Relaxed structures: amorphous Al40Si30Y30 oxynitride with 23% N

A learned potential made each cell by melting and quenching, and DFT then relaxed it at 0 K.

A cell of the glass, with its volume free (Al16N14O45Si12Y12), relaxed in r2SCAN+rVV10:
99
Lattice="10.7633 0 0 0 10.7633 0 0 0 10.7633" pbc="T T T"
Al 10.571 5.732 0.027
Si 7.534 5.579 0.095
O 0.612 7.256 0.07
Si 5.212 9.54 0.111
O 1.374 0.866 0.206
Al 5.596 4.062 0.324
N 3.493 6.008 0.469
O 0.472 4.231 0.82
Y 10.367 9.062 0.877
N 6.139 5.747 1.016
N 8.968 5.737 1
O 7.968 8.475 1.045
O 4.398 3.036 1.068
O 6.044 10.598 1.072
Y 9.226 3.39 1.179
N 4.632 8.392 1.303
Si 4.767 6.629 1.499
Al 1.81 0.376 1.839
O 1.62 9.379 1.857
Al 8.441 7.072 2.137
Al 7.421 9.956 2.129
O 3.596 0.635 2.171
Y 2.162 5.042 2.16
Si 4.251 2.152 2.394
Al 4.598 9.84 2.629
N 9.229 10.416 2.686
O 9.854 7.842 2.76
N 0.774 1.325 3.022
O 8.931 2.416 3.035
O 4.47 6.1 3.055
O 5.624 2.215 3.208
O 3.082 2.948 3.331
Si 9.855 1.079 3.351
N 1.611 6.614 3.372
O 7.243 7.013 3.423
Al 1.958 8.376 3.454
N 6.25 10.008 3.58
O 0.812 3.909 3.781
O 3.608 8.948 3.807
Si 1.534 2.5 4.014
Al 9.917 9.073 3.975
Al 5.958 0.907 4.368
O 9.158 5.401 4.374
O 6.774 4.586 4.579
Si 7.66 5.947 4.61
O 0.809 9.192 4.561
Y 5.439 7.978 4.653
Y 4.534 4.466 4.796
O 4.26 0.745 4.855
O 9.613 1.145 4.999
Y 0.615 5.651 5.104
Y 8.588 3.258 5.189
O 1.693 2.085 5.543
O 6.764 1.752 5.711
N 9.203 9.042 5.685
O 4.574 6.451 6.031
N 7.315 6.806 6.036
O 2.648 4.849 6.057
Si 4.019 10.685 6.202
Al 9.265 0.007 6.252
O 1.92 7.211 6.391
O 5.01 9.393 6.362
O 10.182 4.043 6.475
O 2.467 10.38 6.554
Si 8.544 7.792 6.65
O 5.278 3.92 6.775
Si 3.118 6.219 6.834
Al 1.494 1.074 6.897
Y 0.793 8.847 6.947
Al 5.758 2.314 7.13
O 9.827 6.792 7.092
O 10.693 0.274 7.367
O 4.638 0.933 7.372
O 8.262 0.415 7.575
Al 9.569 5.078 7.727
Y 5.994 5.766 7.78
Y 6.342 10.266 7.941
O 7.983 4.191 7.97
O 7.956 8.528 7.956
O 2.004 1.474 8.501
N 3.551 6.485 8.464
O 6.624 2.06 8.649
Al 9.419 0.457 8.898
O 1.502 9.387 9.086
Si 7.876 2.982 9.17
O 10.366 4.95 9.247
O 2.431 4.198 9.511
O 5.034 4.541 9.497
Al 2.28 0.13 9.609
O 7.629 6.56 9.55
N 6.089 8.989 9.62
N 9.31 2.136 9.669
Y 0.834 2.968 9.657
Si 3.567 5.277 9.66
Al 7.792 8.411 9.782
O 9.191 9.757 9.881
O 3.763 10.17 10.286
Y 2.678 7.994 10.385
N 7.395 3.835 10.602

A cell of the glass, with its volume free (Al15N13O45Si12Y12), relaxed in r2SCAN+rVV10:
97
Lattice="10.7408 0 0 0 10.7408 0 0 0 10.7408" pbc="T T T"
O 7.493 10.714 0.054
N 0.472 8.015 0.335
Al 0.706 3.92 0.546
O 9.868 4.694 0.467
Y 5.139 9.27 0.634
O 2.879 9.645 0.721
Si 5.394 4.282 0.792
Al 6.777 1.416 1.044
O 5.168 2.615 1.042
O 6.991 4.432 1.039
N 0.363 0.043 1.103
Si 2.098 0.314 1.102
Al 9.861 1.472 1.247
Al 3.144 6.081 1.169
O 1.575 5.293 1.275
Si 10.686 9.192 1.491
N 9.017 8.928 1.599
Y 10.235 6.313 1.734
O 0.453 2.644 1.894
N 4.397 4.89 2.026
O 5.621 0.416 2.1
N 8.285 1.744 2.162
O 8 6.625 2.157
O 3.741 7.301 2.505
N 2.601 0.936 2.56
O 6.471 8.76 2.62
Si 7.97 8.137 2.69
O 0.551 8.655 2.966
Si 1.473 2.033 3.081
Y 4.449 2.334 3.12
Y 7.518 4.775 3.269
Si 4.409 5.959 3.331
O 2.376 3.27 3.596
O 9.713 5.214 3.597
Al 6.05 10.206 3.55
Si 7.766 1.735 3.803
N 6.449 2.832 4.05
O 5.821 6.013 4.12
O 8.604 8.234 4.209
O 4.504 9.818 4.326
O 0.625 1.522 4.418
Y 2.652 7.955 4.443
Al 10.324 8.441 4.449
N 3.191 5.786 4.499
N 7.297 0.274 4.617
O 8.883 2.439 4.944
Al 2.243 4.345 4.946
O 0.562 7.122 5.042
Al 10.349 5.625 5.16
O 3.916 1.345 5.485
O 10.312 9.761 5.565
Al 0.793 0.225 5.702
Al 10.472 2.639 5.665
O 2.288 10.054 5.651
Si 3.886 10.447 5.684
N 0.634 4.237 5.83
O 3.469 3.736 6.087
O 4.141 7.741 6.057
Y 4.748 5.652 6.26
O 9.086 5.969 6.307
Y 8.2 9.841 6.307
Y 7.045 2.433 6.42
O 6.753 4.712 6.507
Si 3.76 2.329 6.806
O 0.139 1.374 6.886
O 4.655 10.109 7.051
Si 8.139 5.109 7.258
Al 5.145 8.439 7.28
O 6.912 8.378 7.26
O 5.165 2.435 7.593
O 7.544 0.629 7.7
O 8.744 3.634 7.69
O 2.691 1.885 7.909
Y 1.163 4.98 8.043
O 3.209 5.596 8.046
O 5.261 6.993 8.394
O 7.871 5.846 8.699
O 0.324 6.772 8.659
Al 7.443 7.572 8.794
O 1.169 9.295 9.03
Y 0.75 1.319 9.102
N 9.05 8.632 9.14
Al 6.787 0.596 9.26
Si 4.174 6.082 9.295
Si 10.657 8.173 9.35
O 1.184 3.542 9.642
Y 4.255 2.192 9.686
O 5.142 0.099 9.762
O 6.794 2.199 10.018
Y 8.317 3.802 10.01
N 4.733 4.648 10.03
O 9.764 2.038 10.322
O 6.753 8.178 10.341
N 3.451 7.162 10.419
Al 2.149 8.464 10.353
O 2.413 1.295 10.577
Al 8.229 9.141 10.697

A cell of the glass, with its volume free (Al16N14O45Si12Y12), relaxed in r2SCAN+rVV10:
99
Lattice="10.7786 0 0 0 10.7786 0 0 0 10.7786" pbc="T T T"
O 5.467 6.737 0.115
Y 4.818 10.606 0.265
O 10.025 6.476 0.521
O 10.002 1.599 0.829
O 4.546 2.01 0.752
Si 0.86 6.441 0.778
Al 5.919 3.132 0.901
O 2.109 1.345 1.12
Si 7.497 9.012 1.057
N 9.103 9.521 1.17
O 7.509 7.452 1.545
O 5.244 4.588 1.648
Al 6.267 6.061 1.619
Al 1.601 9.285 1.567
O 3.345 9.411 1.572
O 0.959 5.16 1.848
Al 8.932 6.462 1.836
O 1.125 7.628 1.924
O 6.332 9.805 1.897
Al 0.544 1.28 1.973
Si 3.457 2.015 1.972
O 6.915 2.243 1.964
O 7.861 5.067 2.043
Y 8.821 3.004 2.445
N 2.981 3.514 2.414
Si 9.553 10.207 2.655
N 0.511 10.353 2.714
O 0.292 2.809 2.757
Si 1.453 3.964 2.88
O 4.136 1.041 3.048
O 8.895 0.844 3.09
O 5.746 6.518 3.291
Y 4.299 8.373 3.307
Y 6.503 0.671 3.545
O 9.398 6.677 3.544
O 3.097 6.626 3.659
O 8.917 9.202 3.74
Y 4.161 4.833 3.895
Y 1.077 6.591 4.233
O 8.388 3.607 4.536
N 1.487 4.41 4.502
O 5.085 9.925 4.516
O 1.725 1.26 4.563
Y 7.375 5.626 4.6
Si 9.099 7.928 4.648
Al 1.02 10.402 4.593
O 2.235 9.089 4.921
O 5.343 2.548 5.057
Y 3.768 0.928 5.328
O 7.319 0.157 5.404
Al 1.219 2.785 5.437
O 7.684 7.668 5.373
O 10.355 7.7 5.603
O 10.496 10.403 5.667
N 5.596 5.018 6.022
Si 8.885 3.625 6.152
O 4.299 7.505 6.181
Y 6.201 9.219 6.272
N 10.32 2.752 6.384
Si 5.926 3.336 6.399
O 8.89 5.256 6.386
Y 9.005 0.659 6.549
Al 2.633 8.214 6.478
O 1.619 6.75 6.814
N 2.336 2.567 6.905
N 7.518 2.947 7
O 4.413 10.423 7.038
Si 4.957 6.247 7.128
Y 10.18 6.586 7.507
O 7.689 9.967 7.742
O 5.2 2.703 7.758
Al 0.723 3.027 7.869
O 6.116 7.191 7.929
N 2.295 9.078 8.035
Al 3.54 2.409 8.248
O 0.62 4.791 8.178
N 3.909 5.637 8.282
Al 2.11 5.749 8.28
Si 3.57 10.089 8.403
Al 6.901 2.656 8.86
O 10.348 8.244 9.037
N 3.385 0.742 9.281
N 0.449 1.879 9.273
Si 7.522 10.412 9.255
Al 1.377 8.338 9.392
O 4.584 9.152 9.382
O 6.564 0.911 9.523
Al 5.788 7.837 9.546
O 9.153 0.097 9.587
O 8.563 2.659 9.591
O 2.836 3.273 9.679
Si 9.761 1.7 9.998
Al 2.053 1.696 10.097
O 6.088 3.715 10.052
N 1.805 6.61 10.121
N 7.087 9.065 10.189
Al 9.977 9.396 10.337
Y 4.047 5.001 10.391
O 0.955 9.547 10.705

A cell of the glass, with its volume free (Al16N13O45Si12Y11), relaxed in r2SCAN+rVV10:
97
Lattice="10.665 0 0 0 10.665 0 0 0 10.665" pbc="T T T"
N 0.81 0.352 0.079
Al 1.111 9.178 0.19
O 3.005 1.802 0.84
Al 7.346 2.416 1.041
N 0.857 5.208 0.998
N 6.869 6.357 0.981
O 3.313 6.392 1.054
Si 4.423 2.609 1.216
Y 6.388 8.631 1.212
N 8.78 9.036 1.268
O 8.606 1.198 1.52
Al 1.378 1.362 1.537
N 5.728 1.617 1.578
Al 1.721 6.721 1.72
O 0.34 2.767 1.835
O 9.278 4.867 1.852
N 1.138 8.458 1.855
O 6.98 3.864 2.02
Si 7.671 5.317 2.085
Si 0.192 4.311 2.311
Si 8.586 10.436 2.268
O 3.961 3.648 2.451
Y 4.898 5.941 2.518
O 4.875 8.122 2.604
Al 10.158 8.489 2.632
O 7.056 10.189 2.951
O 1.706 0.576 3.09
Y 2.977 9.024 3.249
Al 5.9 0.998 3.318
O 7.302 6.074 3.472
O 2.114 6.805 3.516
N 9.669 10.064 3.54
O 4.411 0.213 3.833
N 0.564 4.661 3.914
O 10.122 7.167 3.889
Si 4.068 3.605 4.135
O 5.494 2.781 4.347
Si 0.797 6.292 4.358
Al 0.418 0.168 4.538
Al 2.924 0.89 4.489
O 4.276 5.152 4.469
O 7.227 1.311 4.756
N 2.89 2.669 4.822
Al 1.206 3.339 5.045
N 0.11 1.948 5.146
N 2.089 10.01 5.221
Y 8.058 10.032 5.225
Si 6.747 2.745 5.432
Y 8.183 6.226 5.436
O 7.698 4.028 5.477
O 1.065 6.429 5.937
N 9.982 10.527 6.249
O 3.323 7.409 6.541
Si 10.329 1.444 6.653
O 6.363 7.165 6.721
Al 2.384 8.944 6.686
O 1.425 4.037 6.751
N 8.807 8.214 6.775
O 9.376 5.343 6.945
Al 2.453 5.746 6.87
O 6.369 2.594 7.001
O 4.077 5.084 7.288
Al 4.785 6.701 7.305
Si 9.963 9.314 7.37
O 0.804 8.686 7.532
O 9.199 1.99 7.677
Al 7.249 8.322 7.739
O 6.571 9.965 7.695
O 0.975 1.595 7.801
Y 8.227 3.901 7.898
O 3.393 9.651 8.028
Si 1.283 3.207 8.14
Y 10.569 6.603 8.17
Y 4.971 3.432 8.425
O 1.876 5.901 8.561
O 6.524 5.012 8.795
O 9.397 9.857 8.849
O 4.839 1.209 8.867
O 2.716 3.045 8.873
Si 6.081 0.173 9.02
O 4.606 7.357 8.96
O 0.202 3.675 9.27
Si 4.005 8.798 9.303
Y 2.665 0.789 9.408
O 7.602 7.871 9.447
O 9.046 5.661 9.664
O 7.295 0.803 9.852
Y 9.514 1.234 9.869
Al 7.319 6.103 9.914
O 0.032 7.978 10.039
O 5.325 9.615 9.97
Al 9.097 8.64 10.168
Y 2.682 4.92 10.315
O 2.844 9.102 10.386
O 8.535 3.181 10.461
O 4.612 3.691 10.656
Al 9.874 4.472 10.653

A cell of the glass, with its volume free (Al17N14O48Si12Y13), relaxed in r2SCAN+rVV10:
104
Lattice="10.9089 0 0 0 10.9089 0 0 0 10.9089" pbc="T T T"
O 1.371 0.605 0.021
Al 5.217 1.092 0.06
Al 1.181 2.281 0.291
O 4.052 7.929 0.412
O 10.251 8.322 0.365
O 7.665 8.669 0.384
O 6.819 0.592 0.612
O 2.877 2.768 0.67
O 2.974 5.523 0.675
Y 8.721 6.621 0.737
N 9.485 10.883 0.767
Si 4.251 9.472 0.954
O 6.352 4.291 1.377
Si 3.197 6.944 1.43
Y 0.901 9.606 1.385
O 0.123 2.863 1.502
Y 0.705 5.122 1.459
Al 9.265 2.896 1.667
O 4.74 1.451 1.789
O 1.665 7.394 1.784
Si 7.179 8.801 1.946
O 5.638 9.469 1.936
O 9.272 4.635 2.05
O 3.107 9.785 2.039
Si 3.521 2.438 2.129
O 7.112 7.22 2.29
Si 9.343 0.123 2.484
O 10.13 6.808 2.606
O 4.051 6.911 2.825
N 8.602 1.631 2.901
O 4.033 3.87 2.881
Y 6.454 0.738 3.029
Y 5.791 5.452 3.003
N 8.174 9.769 3.013
N 2.388 2.168 3.332
N 10.853 10.851 3.345
N 1.422 4.926 3.556
Al 9.29 5.615 3.604
Si 2.609 3.83 3.823
O 7.678 5.39 4.133
Y 0.933 7.05 4.063
Al 0.977 1.386 4.17
Y 4.126 8.822 4.199
O 1.973 8.882 4.324
O 5.732 10.258 4.57
Al 8.627 9.337 4.826
Al 0.65 9.884 4.841
O 6.032 1.906 4.937
O 10.893 2.644 4.916
Y 8.912 1.823 5.232
O 10.174 5.857 5.175
O 5.571 4.511 5.283
O 10.301 8.742 5.266
O 3.093 3.886 5.407
O 7.939 7.915 5.486
O 5.106 7.308 5.552
N 1.368 0.365 5.703
Al 4.699 2.942 5.652
Al 7.248 4.904 5.725
Al 5.42 0.427 5.934
O 3.84 1.401 6
Y 0.687 4.388 6.004
O 2.034 6.434 6.016
O 8.322 10.667 5.978
O 8.412 3.699 6.094
O 3.918 9.966 6.342
Al 6.545 7.726 6.464
Si 2.773 0.276 6.56
Y 4.219 5.628 6.686
Y 9.487 7.19 6.978
N 7.207 6.088 7.206
O 4.719 3.31 7.45
O 9.004 1.669 7.571
Si 2.01 6.842 7.617
Al 7.903 0.265 7.707
N 6.139 0.917 7.653
O 6.487 8.966 7.671
Al 8.891 3.377 7.793
O 3.413 7.565 7.925
N 10.246 4.577 7.968
O 0.639 7.595 7.954
O 2.697 0.194 8.21
Si 5.805 2.443 8.331
O 7.126 3.638 8.345
N 2.052 5.265 8.32
Y 4.591 9.353 8.394
Si 6.742 5.331 8.641
O 5.149 5.494 8.872
O 9.425 8.362 8.98
Si 0.551 4.853 9.092
O 8.3 10.855 9.46
Al 0.172 7.909 9.697
Al 2.352 10.602 9.843
Y 3.557 4.269 9.915
N 5.444 2.639 9.996
O 1.1 3.612 10.035
O 7.519 5.362 10.078
O 1.534 9.057 10.074
O 0.099 6.058 10.203
Al 9.023 9.422 10.413
N 4.202 10.502 10.492
Al 6.958 3.639 10.822
Si 8.305 0.933 10.858
N 8.486 2.61 10.882

A cell of the glass, with its volume free (Al16N14O45Si12Y12), relaxed in r2SCAN+rVV10:
99
Lattice="10.6358 0 0 0 10.6358 0 0 0 10.6358" pbc="T T T"
O 1.131 6.316 0.117
Y 6.44 7.442 0.423
O 7.995 9.352 0.475
Y 3.695 2.306 0.794
Y 9.983 4.995 0.833
N 2.357 8.878 0.817
Si 0.254 1.735 0.943
Al 4.137 9.442 1.001
O 0.661 3.279 1.204
O 4.576 0.468 1.347
O 1.649 0.931 1.385
O 7.139 1.947 1.379
Y 2.966 6.29 1.5
Al 9.325 8.895 1.608
O 3.04 4.202 1.815
O 9.561 7.131 1.941
Si 1.679 9.954 1.954
O 9.776 1.482 2.125
N 5.362 8.614 2.071
O 8.411 4.146 2.277
O 0.09 9.714 2.256
Y 6.395 0.05 2.437
O 6.464 6.373 2.517
Al 8.355 2.443 2.563
O 8.314 9.396 3.04
Al 7.05 4.843 3.125
O 5.658 3.811 3.219
O 0.116 5.144 3.169
O 1.276 7.372 3.249
Y 1.615 3.608 3.319
Si 10.429 6.729 3.313
Si 5.429 7.469 3.306
N 2.498 9.971 3.417
O 3.904 1.971 3.644
N 3.852 6.879 3.635
Y 10.103 0.354 4.12
Al 2.512 8.301 4.192
N 8.192 1.896 4.289
Al 2.794 0.827 4.384
Si 4.699 3.221 4.352
Al 8.107 8.421 4.507
N 1.151 1.784 4.559
O 6.386 7.952 4.597
O 5.961 0.056 4.661
O 7.707 4.713 4.732
N 9.443 7.103 4.693
O 3.374 4.146 4.791
Al 3.684 5.862 5.188
Al 7.462 0.619 5.308
O 3.664 8.634 5.53
O 5.599 2.875 5.713
Al 7.523 3.14 5.651
O 1.243 8.505 5.689
N 8.526 9.792 5.689
O 5.271 5.624 5.808
Al 8.808 5.568 5.799
O 2.884 1.072 6.234
Al 10.497 7.582 6.199
Si 1.26 1.629 6.265
Y 5.417 9.341 6.293
O 2.559 6.378 6.444
N 10.573 0.683 6.78
O 7.653 1.553 6.827
O 7.576 6.527 6.773
O 8.607 3.974 6.861
O 10.289 5.967 6.894
Al 2.567 8.212 6.891
Si 6.009 6.193 7.068
Si 9.484 10.046 7.107
O 1.311 2.955 7.261
O 10.074 8.595 7.57
Y 4.111 2.393 7.66
O 5.227 7.481 7.682
O 3.57 9.442 7.863
N 5.628 0.467 8.027
Y 1.47 5.223 8.145
Si 7.221 0.904 8.308
Y 9.858 2.407 8.307
O 6.067 5.119 8.324
O 3.509 4.396 8.499
N 8.434 10.292 8.505
Y 8.456 5.471 8.609
O 2.213 7.589 8.695
Si 4.386 10.386 8.975
Al 4.087 7.741 9.095
O 10.305 4.419 9.236
O 7.657 2.151 9.266
O 3.478 1.061 9.383
O 8.077 7.525 9.422
Si 4.802 4.827 9.475
Si 8.748 9.011 9.638
N 4.899 9.131 10.002
O 10.444 1.423 10.102
N 5.215 3.383 10.203
Al 1.242 8.012 10.227
N 4.501 6.318 10.266
O 10.253 8.778 10.321
O 7.836 4.677 10.51
Al 6.96 3.092 10.63
